Relaxed surfaces of Ti4MoIr3 (I4/mmm)

Miller indices refer to the conventional cell with roughly a = 4.4 Å, c = 12.4 Å. A slab's termination, or an adsorbate's site, needn't be the most stable one. Unless it was free, the lattice is the bulk crystal's, which may come from another functional.

A (001) slab (6 Ir, 2 Mo and 8 Ti atoms), relaxed in RPBE:
16
Lattice="4.4549 0 0 0 4.4549 0 0 0 27.1664" pbc="T T F"
Ir 0 0 7.618
Ti 2.227 0 8.878
Ti 0 2.227 8.878
Ir 2.227 2.227 10.405
Mo 0 0 10.512
Ti 2.227 0 12.002
Ti 0 2.227 12.002
Ir 2.227 2.227 13.549
Ir 0 0 13.617
Ti 2.227 0 15.165
Ti 0 2.227 15.165
Mo 2.227 2.227 16.654
Ir 0 0 16.761
Ti 2.227 0 18.289
Ti 0 2.227 18.289
Ir 2.227 2.227 19.548

A (001) slab with H added as an adsorbate (1 H, 12 Ir, 4 Mo and 16 Ti atoms), relaxed in RPBE with the first 22 atoms held:
33
Lattice="4.4549 4.4549 0 -4.4549 4.4549 0 0 0 27.1664" pbc="T T F"
Ir 0 0 6.368
Ir 0 4.455 6.368
Ti 0 2.227 7.628
Ti -2.227 4.455 7.628
Ti 2.227 4.455 7.628
Ti 0 6.682 7.628
Ir -2.227 2.227 9.155
Ir 2.227 2.227 9.155
Mo 0 0 9.262
Mo 0 4.455 9.262
Ti 0 2.227 10.752
Ti -2.227 4.455 10.752
Ti 2.227 4.455 10.752
Ti 0 6.682 10.752
Ir -2.227 2.227 12.299
Ir 2.227 2.227 12.299
Ir 0 0 12.367
Ir 0 4.455 12.367
Ti 0 2.227 13.915
Ti -2.227 4.455 13.915
Ti 2.227 4.455 13.915
Ti 0 6.682 13.915
Mo 2.227 2.231 15.395
Mo 2.227 6.68 15.415
Ir -4.452 4.456 15.517
Ir -0.003 4.456 15.517
Ti 0.024 2.227 17.047
Ti 2.227 4.436 17.044
Ti -2.227 4.48 17.047
Ti -0.024 6.682 17.047
Ir 2.227 6.681 18.308
Ir -2.227 6.678 18.368
H -2.227 6.67 20.021
